Relaxed point defects in Al2GeTe (I-42d)

Each is one defect in a periodic cell, named by the atoms that it adds and removes. Nearby atoms may have rearranged, and its site needn't be the most stable one. Unless it was free, the lattice is the bulk crystal's, which may come from another functional.

One Te vacancy (Al24Ge12Te11, charge +2), relaxed in r2SCAN:
47
Lattice="2.991 -8.9731 -5.9825 2.991 8.9731 -5.9825 8.9731 -2.991 5.9825" pbc="T T T"
Ge 5.922 -3 -9.002
Al 7.69 -1.992 -7.716
Al 4.268 2.003 -7.722
Al 4.512 -4.289 -7.469
Te 5.989 -6.002 -5.986
Ge 8.96 -2.998 -5.934
Ge 2.981 3.001 -5.94
Al 4.235 -7.508 -4.519
Al 7.703 -4.519 -4.479
Al 13.719 -4.469 -4.533
Al 10.237 -1.467 -4.524
Al 4.26 4.523 -4.509
Al 3.99 -1.73 -4.267
Al 7.981 1.721 -4.241
Te 5.989 -8.97 -3
Ge 3.058 -5.973 -3.021
Ge 8.976 -5.981 -2.996
Te 5.98 -3.004 -2.97
Te 11.955 -2.988 -3.021
Ge 8.985 -0.059 -2.967
Ge 3.003 0.054 -2.99
Te 5.97 3.003 -2.984
Ge 8.965 5.977 -2.995
Al 10.476 -10.731 -1.524
Al 7.514 -7.242 -1.49
Al 4.465 -4.725 -1.452
Al 10.438 -4.717 -1.5
Al 1.502 -1.243 -1.512
Al 7.461 -1.243 -1.465
Al 4.513 1.234 -1.472
Al 10.461 1.263 -1.487
Al 7.485 4.754 -1.478
Ge 11.959 -6 -0.066
Te 8.988 -8.988 -0.02
Ge 6.002 -5.983 -0.035
Te 2.999 -2.968 -0.008
Te 8.966 -2.993 -0.004
Ge 6 0.014 0.013
Te 8.967 2.994 -0.002
Al 10.716 -7.485 1.477
Al 7.223 -4.483 1.502
Al 4.765 -1.486 1.494
Al 10.682 -1.512 1.482
Al 7.235 1.505 1.505
Te 8.981 -5.989 2.978
Te 8.978 -0.002 2.98
Ge 8.978 -2.991 5.946

One Te vacancy (Al24Ge12Te11, charge -2), relaxed in r2SCAN:
47
Lattice="2.991 -8.9731 -5.9825 2.991 8.9731 -5.9825 8.9731 -2.991 5.9825" pbc="T T T"
Ge 6.003 -2.951 -9.045
Al 4.523 -4.109 -7.474
Al 6.92 -1.164 -7.482
Al 4.966 1.216 -7.514
Ge 8.684 -2.701 -6.101
Ge 3.209 2.734 -6.078
Te 6.031 -5.883 -5.967
Te 5.985 5.923 -5.997
Ge 3.283 -2.674 -5.881
Ge 8.713 2.631 -5.867
Al 4.279 -7.423 -4.553
Al 13.665 -4.52 -4.573
Al 10.191 -1.461 -4.545
Al 4.842 -0.968 -4.503
Al 7.179 0.885 -4.521
Al 4.216 4.4 -4.499
Al 7.774 -4.328 -4.436
Te 5.968 -8.939 -3.05
Te 11.942 -3.004 -3.093
Ge 2.986 -6.002 -3.032
Ge 8.94 -0.054 -2.982
Ge 3.071 -0.022 -2.987
Te 11.963 2.945 -2.996
Te 5.951 2.965 -2.979
Ge 8.933 5.965 -2.994
Ge 8.991 -5.913 -2.94
Te 5.992 -3.01 -2.875
Al 10.49 -10.72 -1.534
Al 7.416 -7.208 -1.494
Al 4.497 -4.87 -1.47
Al 1.542 -1.27 -1.52
Al 10.558 1.083 -1.525
Al 7.281 4.878 -1.52
Al 10.562 -4.703 -1.444
Al 7.532 -1.322 -1.411
Al 4.462 1.291 -1.445
Te 8.919 2.988 -0.088
Te 9.065 -8.898 -0.037
Ge 0.032 -0.001 -0.041
Ge 5.996 0.011 0.008
Te 8.911 -3.107 0.122
Al 10.904 -7.321 1.481
Al 7.019 -4.705 1.54
Al 4.722 -1.497 1.476
Al 10.778 -1.529 1.518
Al 7.213 1.53 1.519
Te 9.011 0.044 2.994

One Te vacancy (Al24Ge12Te11, charge -1, atomic moments summing to 0.3 μB), relaxed in r2SCAN:
47
Lattice="2.991 -8.9731 -5.9825 2.991 8.9731 -5.9825 8.9731 -2.991 5.9825" pbc="T T T"
Ge 5.982 -2.959 -8.999
Al 7.378 -1.619 -7.454
Al 4.508 1.762 -7.539
Al 4.51 -4.15 -7.438
Ge 8.921 -2.918 -5.984
Te 5.983 5.935 -6.009
Te 6.019 -5.924 -5.935
Ge 3.266 -2.688 -5.886
Ge 8.726 2.661 -5.887
Al 4.816 -0.976 -4.578
Al 7.164 0.907 -4.639
Al 4.261 -7.478 -4.525
Al 13.722 -4.478 -4.544
Al 10.251 -1.45 -4.506
Al 4.22 4.466 -4.481
Al 7.774 -4.423 -4.39
Te 5.993 -8.977 -3.026
Ge 3.021 -5.964 -3.047
Te 11.973 -2.974 -3.034
Ge 3.078 -0.011 -3.026
Ge 8.893 -0.031 -3.046
Te 5.932 2.952 -3.025
Te 11.955 2.955 -3.011
Ge 8.95 5.956 -3.014
Ge 9.004 -5.964 -2.907
Te 6.001 -2.991 -2.932
Al 1.555 -1.275 -1.557
Al 10.417 1.196 -1.556
Al 10.48 -10.735 -1.53
Al 7.433 -7.229 -1.461
Al 4.523 -4.829 -1.476
Al 4.457 1.288 -1.463
Al 7.387 4.761 -1.543
Al 10.551 -4.714 -1.431
Al 7.52 -1.304 -1.448
Ge 0.053 -0.008 -0.066
Te 9.071 -8.923 -0.014
Ge 11.937 -0.051 -0.002
Ge 5.993 0.015 -0.013
Te 8.939 3.004 -0.033
Te 8.905 -3.088 0.083
Al 10.883 -7.309 1.471
Al 7.041 -4.686 1.508
Al 4.741 -1.507 1.462
Al 10.703 -1.537 1.536
Al 7.204 1.505 1.525
Te 8.991 0.032 3.016

One Ge vacancy (Al24Ge11Te12, charge -4), loosely relaxed in r2SCAN:
47
Lattice="2.991 -8.9731 -5.9825 2.991 8.9731 -5.9825 8.9731 -2.991 5.9825" pbc="T T T"
Ge 5.974 -2.821 -9.146
Al 4.504 -4.119 -7.615
Al 7.525 -1.745 -7.557
Al 4.448 1.755 -7.561
Te 5.913 -5.922 -6.036
Ge 8.971 -2.995 -5.994
Te 11.98 -0.094 -5.998
Te 5.94 -0.024 -5.993
Ge 3.006 3.011 -6
Al 3.721 -7.831 -5.015
Al 14.3 -4.115 -5.002
Al 7.695 -4.511 -4.53
Al 10.22 -1.506 -4.462
Al 7.707 1.477 -4.501
Al 4.272 4.554 -4.523
Al 4.116 -1.47 -4.428
Ge 3.034 -6.136 -3.154
Te 6.013 -8.953 -3.016
Ge 8.959 -5.977 -2.99
Te 5.947 -2.993 -2.992
Te 11.93 -3.008 -3.004
Ge 8.938 -0.018 -2.983
Te 5.978 2.985 -2.986
Ge 2.852 -0.015 -2.861
Al 7.508 -7.317 -1.48
Al 4.435 -4.833 -1.549
Al 10.441 -4.675 -1.496
Al 7.436 -1.227 -1.458
Al 4.423 1.27 -1.462
Al 10.459 1.272 -1.523
Al 7.537 4.723 -1.476
Al 1.177 -0.72 -1.002
Ge 5.989 -6.012 -0.025
Ge 11.936 -5.982 -0.018
Te 3.08 -2.99 0.001
Te 8.941 -2.968 0.05
Ge 5.947 0.023 0.05
Te 9.039 3.022 0.009
Al 10.669 -7.536 1.483
Al 7.291 1.538 1.479
Al 7.207 -4.563 1.57
Al 4.822 -1.54 1.634
Al 10.729 -1.415 1.568
Te 9.005 -6.009 2.987
Te 8.95 0.051 3.004
Ge 6.16 -2.986 3.147
Al 7.879 -2.293 4.972

One Ge vacancy (Al24Ge11Te12, charge +2), relaxed in r2SCAN:
47
Lattice="2.991 -8.9731 -5.9825 2.991 8.9731 -5.9825 8.9731 -2.991 5.9825" pbc="T T T"
Ge 6.067 -2.977 -9.018
Ge 5.91 2.937 -9.003
Al 4.473 -4.153 -7.505
Al 7.466 -1.715 -7.453
Al 4.456 1.698 -7.46
Te 5.933 -5.975 -6.024
Ge 8.944 -3.006 -6.002
Te 11.952 -0.015 -5.96
Ge 2.993 2.988 -5.983
Ge 8.975 2.959 -5.974
Te 5.931 -0.018 -5.943
Al 4.24 -7.486 -4.523
Al 7.693 -4.469 -4.48
Al 13.744 -4.501 -4.518
Al 10.186 -1.528 -4.492
Al 7.719 1.462 -4.489
Al 4.285 4.459 -4.514
Al 4.154 -1.512 -4.408
Te 5.965 -8.999 -3.05
Te 11.998 -3.007 -3.063
Ge 8.966 -5.956 -3.017
Te 5.961 -2.988 -2.984
Ge 8.983 -0.013 -3.006
Te 5.997 2.981 -2.999
Ge 8.998 5.917 -2.984
Ge 2.935 0.061 -2.913
Te 11.985 3.011 -2.923
Al 7.472 -7.212 -1.552
Al 4.521 -4.802 -1.564
Al 10.414 -10.638 -1.546
Al 10.454 -4.737 -1.508
Al 7.501 -1.244 -1.495
Al 10.48 1.216 -1.51
Al 4.509 1.268 -1.472
Al 7.459 4.723 -1.488
Al 1.467 -1.211 -1.39
Ge 11.948 -5.951 -0.004
Te 3.024 -2.986 0.011
Te 8.989 -2.982 -0.005
Ge 6.03 0.026 -0.012
Te 9.026 3.01 -0.043
Al 10.725 -7.459 1.481
Al 7.272 -4.515 1.475
Al 4.818 -1.469 1.496
Al 10.714 -1.474 1.501
Al 7.23 1.531 1.501
Te 8.993 0.029 3.017

One Ge vacancy (Al24Ge11Te12, charge -2), loosely relaxed in r2SCAN:
47
Lattice="2.991 -8.9731 -5.9825 2.991 8.9731 -5.9825 8.9731 -2.991 5.9825" pbc="T T T"
Ge 6.046 -3.003 -9.04
Al 4.513 -4.132 -7.481
Al 7.496 -1.754 -7.487
Al 4.511 1.693 -7.518
Te 6.043 -5.856 -5.984
Ge 9.03 -2.985 -6.017
Ge 3.014 2.942 -6.001
Ge 8.987 2.896 -6.012
Te 5.969 5.93 -6.027
Ge 2.972 -2.962 -5.933
Te 5.89 -0.076 -5.901
Al 14.143 -4.508 -4.853
Al 4.309 -7.545 -4.636
Al 7.739 -4.395 -4.477
Al 10.324 -1.549 -4.512
Al 7.754 1.389 -4.509
Al 4.333 4.433 -4.516
Al 3.948 -1.467 -4.215
Ge 3.03 -6.071 -3.072
Te 12.134 -3.077 -3.138
Te 6.043 -8.993 -3.007
Ge 8.979 -5.93 -3.012
Ge 9.007 -0.111 -3.015
Te 6.017 2.903 -3
Te 11.977 2.918 -2.995
Te 5.917 -2.979 -2.947
Ge 2.581 0.004 -2.625
Al 10.505 1.188 -1.571
Al 7.532 -7.272 -1.524
Al 4.451 -4.815 -1.479
Al 10.517 -4.708 -1.531
Al 7.475 -1.261 -1.478
Al 4.405 1.238 -1.484
Al 7.519 4.708 -1.537
Al 0.65 -0.066 -0.641
Te 9.069 -9.068 -0.091
Te 9.038 2.98 -0.077
Te 8.98 -3.006 0.005
Ge 5.959 0.01 -0.011
Al 4.724 -1.589 1.424
Al 7.215 1.58 1.415
Al 10.675 -7.521 1.494
Al 7.253 -4.626 1.5
Al 10.732 -1.468 1.566
Ge 6.001 -3.047 2.909
Te 8.96 0.154 2.912
Al 7.644 -1.829 4.298

One Ge vacancy (Al24Ge11Te12, charge -3, atomic moments summing to 0.4 μB), loosely relaxed in r2SCAN:
47
Lattice="2.991 -8.9731 -5.9825 2.991 8.9731 -5.9825 8.9731 -2.991 5.9825" pbc="T T T"
Ge 5.958 -2.811 -9.15
Al 4.497 -4.132 -7.607
Al 7.499 -1.747 -7.542
Al 4.455 1.748 -7.538
Te 5.925 -5.935 -6.032
Ge 8.964 -2.997 -5.999
Te 12.019 -0.12 -6.002
Te 5.937 -0.023 -5.983
Ge 8.98 2.956 -6.007
Al 3.903 -7.907 -4.864
Al 14.072 -4.039 -4.855
Al 7.701 -4.513 -4.526
Al 10.214 -1.496 -4.481
Al 7.701 1.483 -4.498
Al 4.256 4.572 -4.545
Al 4.135 -1.485 -4.425
Ge 3.024 -6.146 -3.144
Te 6.01 -8.968 -3.013
Ge 8.97 -5.982 -2.994
Te 5.958 -3 -2.992
Te 11.93 -3.003 -3.002
Ge 8.943 -0.009 -2.99
Te 5.963 3.008 -3.005
Ge 2.9 0.01 -2.886
Ge 9.098 5.962 -2.883
Al 4.442 -4.827 -1.561
Al 7.519 -7.309 -1.488
Al 10.445 -4.703 -1.486
Al 7.454 -1.235 -1.463
Al 4.456 1.284 -1.472
Al 10.466 1.279 -1.533
Al 7.51 4.713 -1.488
Al 1.206 -0.596 -1.066
Ge 11.947 -5.99 -0.008
Te 8.957 -2.974 0.043
Te 3.025 -2.942 -0.033
Ge 5.97 0.026 0.036
Ge 11.972 0.028 -0.024
Te 9.028 3.022 0.002
Al 10.682 -7.532 1.488
Al 7.298 1.513 1.502
Al 7.22 -4.566 1.555
Al 4.809 -1.536 1.585
Al 10.739 -1.416 1.554
Te 9.019 -5.976 3.018
Te 8.963 0.005 3.036
Al 7.815 -2.379 4.901

One Ge vacancy (Al24Ge11Te12, charge +1, atomic moments summing to 0.4 μB), loosely relaxed in r2SCAN:
47
Lattice="2.991 -8.9731 -5.9825 2.991 8.9731 -5.9825 8.9731 -2.991 5.9825" pbc="T T T"
Ge 6.067 -2.987 -8.958
Te 8.968 -0.065 -8.991
Ge 5.904 2.935 -8.986
Al 4.486 -4.206 -7.47
Al 7.508 -1.764 -7.408
Al 4.439 1.738 -7.428
Te 12.024 -0.143 -6.035
Ge 8.955 2.936 -6.021
Ge 2.999 3.055 -5.971
Te 5.81 -6.097 -5.941
Ge 8.962 -3.056 -5.94
Te 5.932 -0.021 -5.938
Al 7.643 -4.54 -4.482
Al 10.22 -1.53 -4.473
Al 7.714 1.466 -4.486
Al 4.308 4.518 -4.503
Al 3.963 -7.809 -4.403
Al 14.047 -4.193 -4.389
Al 4.146 -1.524 -4.43
Ge 8.967 -5.977 -3.009
Te 5.955 -2.986 -2.988
Te 12.001 -2.986 -2.995
Ge 9.004 0.009 -3
Ge 2.953 0.083 -2.956
Te 6.006 3.002 -2.988
Ge 8.965 5.918 -3.041
Al 4.478 -4.772 -1.559
Al 7.501 -7.273 -1.54
Al 10.451 -4.739 -1.506
Al 7.501 -1.227 -1.51
Al 1.252 -1.029 -1.549
Al 4.473 1.302 -1.463
Al 10.468 1.284 -1.486
Al 7.503 4.723 -1.463
Te 2.942 -2.89 -0.058
Ge 11.93 -5.985 -0.004
Te 8.986 -2.972 -0.009
Ge 6.042 0.072 -0.03
Te 9.164 3.149 0.029
Al 10.698 -7.525 1.449
Al 7.226 -4.532 1.431
Al 4.797 -1.453 1.452
Al 10.728 -1.429 1.48
Al 7.285 1.593 1.46
Te 8.964 -5.972 2.976
Te 8.993 0.041 2.977
Al 7.639 -1.892 4.336

One Ge vacancy (Al24Ge11Te12, charge -1, atomic moments summing to 0.4 μB), loosely relaxed in r2SCAN:
47
Lattice="2.991 -8.9731 -5.9825 2.991 8.9731 -5.9825 8.9731 -2.991 5.9825" pbc="T T T"
Ge 6.06 -2.983 -9.052
Al 4.495 -4.133 -7.494
Al 7.483 -1.742 -7.462
Al 4.515 1.695 -7.508
Te 6.023 -5.871 -5.986
Ge 9.005 -3.001 -6.009
Ge 8.982 2.897 -6.015
Ge 3.015 2.962 -6.014
Ge 2.97 -2.969 -5.938
Te 5.877 -0.069 -5.891
Al 14.006 -4.466 -4.779
Al 4.361 -7.602 -4.578
Al 7.728 -4.409 -4.463
Al 10.295 -1.536 -4.527
Al 7.741 1.403 -4.51
Al 4.33 4.459 -4.547
Al 3.965 -1.486 -4.228
Ge 3.033 -6.09 -3.074
Te 12.108 -3.057 -3.133
Te 6.069 -9.017 -2.98
Ge 8.98 -5.934 -3.003
Ge 9.007 -0.086 -3.021
Te 5.994 2.921 -3.014
Te 11.995 2.941 -2.993
Te 5.929 -2.973 -2.944
Ge 2.641 0.052 -2.671
Al 10.517 1.207 -1.585
Al 7.543 -7.275 -1.514
Al 4.459 -4.805 -1.5
Al 10.505 -4.714 -1.517
Al 7.491 -1.248 -1.482
Al 4.432 1.265 -1.467
Al 7.484 4.703 -1.542
Al 0.77 -0.128 -0.68
Te 9.078 -9.094 -0.081
Te 2.949 -2.977 -0.072
Te 9.038 2.99 -0.087
Te 8.986 -2.996 0.006
Ge 5.983 0.023 -0.013
Al 4.738 -1.575 1.411
Al 7.225 1.57 1.449
Al 10.691 -7.536 1.49
Al 7.264 -4.632 1.487
Al 10.724 -1.449 1.539
Ge 5.97 -3.081 2.889
Te 8.962 0.1 2.951
Al 7.603 -1.927 4.303

One Al vacancy (Al23Ge12Te12, charge -3), loosely relaxed in r2SCAN:
47
Lattice="2.991 -8.9731 -5.9825 2.991 8.9731 -5.9825 8.9731 -2.991 5.9825" pbc="T T T"
Ge 5.969 -2.939 -8.994
Al 4.566 1.897 -7.555
Al 7.546 -1.714 -7.528
Al 4.557 -4.239 -7.447
Ge 8.972 -2.988 -5.975
Te 5.966 0.001 -5.998
Ge 2.996 3 -5.994
Te 5.933 -6.004 -5.946
Ge 3.185 -8.634 -5.722
Al 7.696 -4.533 -4.555
Al 13.823 -4.364 -4.576
Al 4.208 -1.501 -4.474
Al 10.245 -1.499 -4.493
Al 7.732 1.484 -4.515
Al 4.229 4.545 -4.51
Ge 3.169 -6.296 -3.259
Te 5.941 -8.949 -3.053
Ge 8.938 -6 -2.991
Te 5.942 -3.04 -2.995
Te 11.968 -2.991 -2.973
Ge 8.957 -0.02 -2.993
Te 5.974 2.987 -3.014
Ge 2.953 -0.02 -2.948
Al 4.29 -4.883 -1.585
Al 7.428 -7.325 -1.532
Al 10.466 -4.763 -1.507
Al 7.429 -1.263 -1.508
Al 10.458 1.254 -1.507
Al 7.482 4.74 -1.495
Al 10.538 -10.87 -1.4
Al 1.343 -1.112 -1.368
Al 4.421 1.303 -1.448
Ge 5.937 -5.989 -0.076
Te 8.996 -8.981 -0.007
Ge 11.949 -6.017 0.012
Te 8.96 -2.999 0.004
Te 2.992 -2.949 -0.012
Ge 5.944 -0.013 0.005
Te 8.973 2.993 0.014
Al 7.188 -4.547 1.476
Al 10.733 -1.477 1.522
Al 7.216 1.477 1.502
Al 10.801 -7.575 1.591
Al 4.709 -1.476 1.59
Te 8.963 -5.996 2.963
Ge 6.016 -3.016 2.992
Te 8.962 -0.004 3.019

One Al vacancy (Al23Ge12Te12, charge -2, atomic moments summing to 0.5 μB), loosely relaxed in r2SCAN:
47
Lattice="2.991 -8.9731 -5.9825 2.991 8.9731 -5.9825 8.9731 -2.991 5.9825" pbc="T T T"
Ge 5.979 -2.954 -9.005
Ge 5.949 2.88 -9.049
Al 7.564 -1.735 -7.553
Al 4.585 -4.263 -7.453
Al 4.475 1.716 -7.475
Ge 3.014 -3.009 -6.003
Ge 8.983 -2.998 -5.988
Te 5.985 -0.04 -5.992
Te 5.9 -6.037 -5.907
Ge 3.139 -8.646 -5.721
Al 7.708 -4.552 -4.579
Al 13.817 -4.386 -4.566
Al 4.2 -1.505 -4.456
Al 10.222 -1.499 -4.496
Al 7.724 1.493 -4.514
Al 4.239 4.529 -4.518
Te 5.9 -8.923 -3.085
Ge 8.943 -6.008 -3.007
Te 5.976 -3.027 -3.012
Te 11.951 -3.021 -2.992
Ge 8.959 -0.008 -3.001
Te 5.978 2.994 -3.021
Ge 2.974 0.001 -2.939
Al 7.432 -7.333 -1.564
Al 4.435 -4.814 -1.553
Al 10.452 -4.776 -1.505
Al 7.45 -1.254 -1.495
Al 10.471 1.255 -1.519
Al 7.5 4.733 -1.499
Al 10.53 -10.854 -1.428
Al 4.435 1.32 -1.437
Al 1.4 -1.066 -1.339
Ge 5.985 -6.012 -0.058
Te 8.981 -9.004 -0.035
Te 2.978 -2.955 -0.04
Te 8.973 -3.003 0.007
Ge 5.946 -0.018 0.001
Ge 11.955 0.002 -0.002
Te 8.989 2.98 0.013
Al 10.732 -7.52 1.458
Al 7.214 -4.538 1.487
Al 10.725 -1.482 1.535
Al 7.225 1.466 1.496
Al 4.692 -1.472 1.568
Te 9.008 -5.97 2.994
Ge 6.008 -3.009 2.973
Te 8.967 -0.009 3.029

One interstitial Te atom (Al24Ge12Te13, charge -2), loosely relaxed in r2SCAN:
49
Lattice="2.991 -8.9731 -5.9825 2.991 8.9731 -5.9825 8.9731 -2.991 5.9825" pbc="T T T"
Ge 6.054 -3.018 -8.978
Ge 5.721 3.131 -8.919
Te 9.032 0.092 -8.777
Al 4.533 -4.2 -7.492
Al 7.522 -1.761 -7.455
Al 4.401 1.667 -7.451
Te 12.097 -0.36 -6.155
Ge 8.606 3.108 -6.167
Ge 3.056 -2.966 -6.002
Te 5.99 -0.016 -5.96
Te 6.014 -5.914 -5.893
Ge 9.003 -2.989 -5.913
Ge 2.972 2.844 -5.865
Ge 3.272 -8.733 -5.682
Te 6.056 6.003 -5.706
Al 14.01 -4.712 -4.826
Al 4.262 -1.509 -4.457
Al 7.743 1.564 -4.469
Al 7.775 -4.479 -4.391
Al 10.313 -1.522 -4.432
Al 4.235 4.394 -4.436
Al 10.049 -7.56 -4.272
Al 4.327 -7.209 -4.171
Te 12.007 -3.071 -3.004
Ge 8.995 0.022 -2.993
Te 5.952 -2.979 -2.94
Ge 3.034 -0.061 -2.905
Te 5.991 2.941 -2.874
Ge 9.056 5.875 -2.889
Ge 8.878 -6.003 -2.812
Al 4.188 -4.559 -1.551
Al 10.482 -4.721 -1.473
Al 7.472 -1.195 -1.468
Al 4.472 1.219 -1.377
Te 11.597 3.446 -1.423
Al 7.512 4.659 -1.371
Al 10.379 1.135 -1.267
Al 7.535 -7.106 -1.083
Al 1.768 -1.103 -1.106
Te 8.954 -2.939 -0.004
Ge 5.936 -0.074 0.113
Te 8.744 2.836 0.261
Al 10.718 -7.613 1.211
Al 6.975 -4.377 1.226
Te 8.398 -6.526 1.464
Al 10.7 -1.577 1.63
Al 4.778 -1.494 1.753
Te 8.984 -0.049 3.077
Al 7.727 -2.037 4.535

One interstitial Te atom (Al24Ge12Te13, charge -1, atomic moments summing to 0.4 μB), loosely relaxed in r2SCAN:
49
Lattice="2.991 -8.9731 -5.9825 2.991 8.9731 -5.9825 8.9731 -2.991 5.9825" pbc="T T T"
Ge 6.05 -3.014 -8.966
Ge 5.744 3.103 -8.944
Te 9 0.063 -8.817
Al 4.554 -4.228 -7.474
Al 7.509 -1.765 -7.43
Al 4.431 1.692 -7.43
Te 12.058 -0.298 -6.144
Ge 8.67 3.058 -6.128
Ge 3.076 -2.969 -6.008
Te 6 -5.96 -5.893
Ge 8.993 -3.002 -5.904
Te 5.991 -0.013 -5.947
Ge 2.992 2.878 -5.866
Te 6.08 5.96 -5.76
Ge 3.184 -8.831 -5.736
Al 13.804 -4.576 -4.561
Al 7.757 -4.5 -4.394
Al 4.261 -1.511 -4.447
Al 10.273 -1.505 -4.431
Al 7.737 1.539 -4.441
Al 4.256 4.414 -4.431
Al 4.285 -7.298 -4.211
Te 11.994 -3.046 -2.983
Te 5.963 -2.99 -2.944
Ge 3.048 -0.031 -2.918
Ge 9.001 0.027 -2.947
Te 5.996 2.964 -2.875
Ge 9.027 5.9 -2.928
Ge 8.892 -6.014 -2.828
Al 4.264 -4.638 -1.581
Te 11.605 3.552 -1.567
Al 10.483 -4.749 -1.467
Al 7.476 -1.218 -1.457
Al 4.496 1.229 -1.392
Al 7.513 4.69 -1.383
Al 10.416 1.186 -1.263
Al 7.509 -7.185 -1.18
Al 1.811 -1.12 -1.13
Te 8.977 -2.963 0.001
Ge 5.953 -0.06 0.1
Te 8.791 2.883 0.251
Al 10.735 -7.583 1.228
Al 7.007 -4.383 1.23
Al 10.708 -1.556 1.615
Te 8.399 -6.556 1.665
Al 4.763 -1.485 1.703
Al 7.09 1.42 1.691
Te 8.99 -0.042 3.073
Al 7.673 -1.991 4.495

One interstitial Ge atom (Al24Ge13Te12, charge +2), relaxed in r2SCAN:
49
Lattice="2.991 -8.9731 -5.9825 2.991 8.9731 -5.9825 8.9731 -2.991 5.9825" pbc="T T T"
Ge 5.979 2.971 -8.951
Ge 6.013 -2.943 -8.927
Al 4.481 1.729 -7.478
Al 4.557 -4.204 -7.435
Al 7.506 -1.693 -7.45
Ge 3.033 -8.959 -5.965
Te 6.006 -6.002 -5.972
Ge 3.006 -3.004 -5.985
Ge 9.003 2.97 -5.954
Ge 2.998 3.068 -5.998
Ge 8.969 -2.933 -5.934
Te 5.997 0.036 -5.946
Te 11.978 0.002 -5.949
Al 7.742 -4.497 -4.509
Al 4.244 -1.495 -4.518
Al 4.255 -7.48 -4.45
Al 13.771 -4.452 -4.448
Al 10.264 -1.5 -4.43
Al 7.705 1.55 -4.423
Al 4.236 4.562 -4.447
Te 6.018 -8.958 -2.979
Ge 8.934 -5.958 -2.963
Te 5.907 -3.09 -3.048
Te 11.978 -3.006 -2.968
Ge 3.1 -0.009 -2.964
Te 5.987 3.059 -2.961
Ge 8.983 0.022 -2.941
Al 7.328 -1.385 -1.64
Al 10.629 1.449 -1.635
Al 7.49 -7.247 -1.462
Al 10.508 -4.776 -1.517
Al 1.566 -1.193 -1.455
Al 4.55 1.296 -1.493
Al 7.461 4.824 -1.472
Al 10.477 -10.731 -1.438
Al 4.456 -4.795 -1.432
Ge 9.013 -0.009 -0.101
Te 3.019 -2.981 0.02
Te 8.989 -3.011 -0.009
Ge 6.018 -0.032 0.004
Te 8.999 3.052 -0.001
Al 10.777 -7.505 1.486
Al 7.203 -4.466 1.508
Al 4.759 -1.508 1.547
Al 10.817 -1.482 1.593
Al 7.207 1.514 1.579
Te 9.092 -5.875 2.905
Ge 6.017 -2.979 3.027
Te 9.015 0.011 3.089

One interstitial Ge atom (Al24Ge13Te12, charge +4), loosely relaxed in r2SCAN:
49
Lattice="2.991 -8.9731 -5.9825 2.991 8.9731 -5.9825 8.9731 -2.991 5.9825" pbc="T T T"
Ge 5.688 2.731 -9.233
Ge 6.034 -2.871 -9.137
Al 4.442 -4.127 -7.544
Al 7.42 -1.635 -7.466
Al 4.354 1.671 -7.423
Te 6.104 -5.793 -6.141
Ge 8.981 -2.882 -6.077
Te 6.213 5.618 -6.111
Te 5.899 0.019 -5.971
Ge 8.951 2.892 -6.02
Ge 14.528 -2.178 -5.33
Ge 4.083 7.812 -4.92
Al 4.271 4.422 -4.561
Al 4.676 -7.226 -4.473
Al 7.763 -4.326 -4.535
Al 10.128 -1.381 -4.536
Al 7.655 1.48 -4.491
Al 4.152 -1.485 -4.441
Al 13.374 -4.332 -4.343
Te 6.082 -9 -3.082
Ge 8.942 -5.918 -3.109
Te 5.911 -3.044 -3.045
Ge 8.888 0.02 -2.992
Te 11.949 2.93 -2.991
Te 5.977 3.015 -3.004
Te 11.707 -2.93 -2.89
Ge 2.918 0.061 -2.929
Al 4.577 -5.089 -1.8
Al 1.803 -1.635 -1.569
Al 10.412 -10.489 -1.547
Al 7.548 -7.118 -1.542
Al 10.328 -4.755 -1.453
Al 7.43 -1.285 -1.519
Al 10.406 1.224 -1.497
Al 4.518 1.253 -1.518
Al 7.455 4.782 -1.527
Te 8.891 -8.882 -0.065
Ge 11.955 -5.916 -0.041
Te 8.897 -3 0.012
Ge 6.006 0.027 -0.045
Ge 11.883 -0.007 0.008
Te 8.971 3.078 -0.042
Al 10.665 -7.44 1.36
Al 4.919 -1.593 1.395
Al 7.216 1.547 1.444
Al 7.212 -4.518 1.457
Al 10.641 -1.517 1.49
Te 8.981 0.099 2.948
Ge 6.072 -3.029 3.031

One interstitial Ge atom (Al24Ge13Te12, charge -2), loosely relaxed in r2SCAN:
49
Lattice="2.991 -8.9731 -5.9825 2.991 8.9731 -5.9825 8.9731 -2.991 5.9825" pbc="T T T"
Ge 5.962 -0.017 -11.894
Te 9.028 -0.105 -8.994
Ge 6 -3.001 -8.911
Al 4.068 2.132 -7.838
Al 4.478 -4.23 -7.456
Al 7.406 -1.797 -7.287
Te 6.181 0.896 -7.263
Ge 9.022 -3.122 -6.046
Te 5.914 -6.01 -5.927
Ge 8.936 2.877 -5.917
Te 6.001 5.947 -5.945
Ge 3.017 3.027 -5.832
Ge 6.507 -0.701 -5.227
Al 10.093 -1.496 -4.564
Al 7.701 -4.494 -4.481
Al 4.316 -1.453 -4.474
Al 13.708 -4.491 -4.396
Al 7.761 1.263 -4.426
Al 4.305 4.497 -4.383
Al 4.114 -7.522 -4.297
Ge 2.839 -5.682 -3.224
Te 11.85 -2.946 -3.112
Ge 8.942 -6.002 -3
Ge 2.983 -0.033 -2.951
Te 6.03 2.925 -2.973
Te 11.957 3.023 -2.963
Ge 9.002 5.951 -2.991
Te 5.943 -3.111 -2.875
Ge 9.129 -0.009 -2.865
Al 10.432 -4.668 -1.58
Al 10.459 -10.749 -1.451
Al 7.432 -7.26 -1.523
Al 7.495 -1.264 -1.524
Al 4.453 1.26 -1.465
Al 7.553 4.645 -1.49
Al 4.382 -4.934 -1.442
Al 1.498 -1.238 -1.424
Al 10.56 1.235 -1.356
Ge 12.002 -5.781 -0.122
Te 8.944 -8.957 -0.033
Te 8.973 -2.999 0.019
Ge 5.996 -0.013 -0.033
Te 9.006 2.964 0.035
Al 10.647 -7.217 1.262
Al 7.213 -4.524 1.485
Al 4.796 -1.511 1.496
Al 10.717 -1.531 1.538
Al 7.207 1.483 1.492
Te 8.951 -0.018 3.02
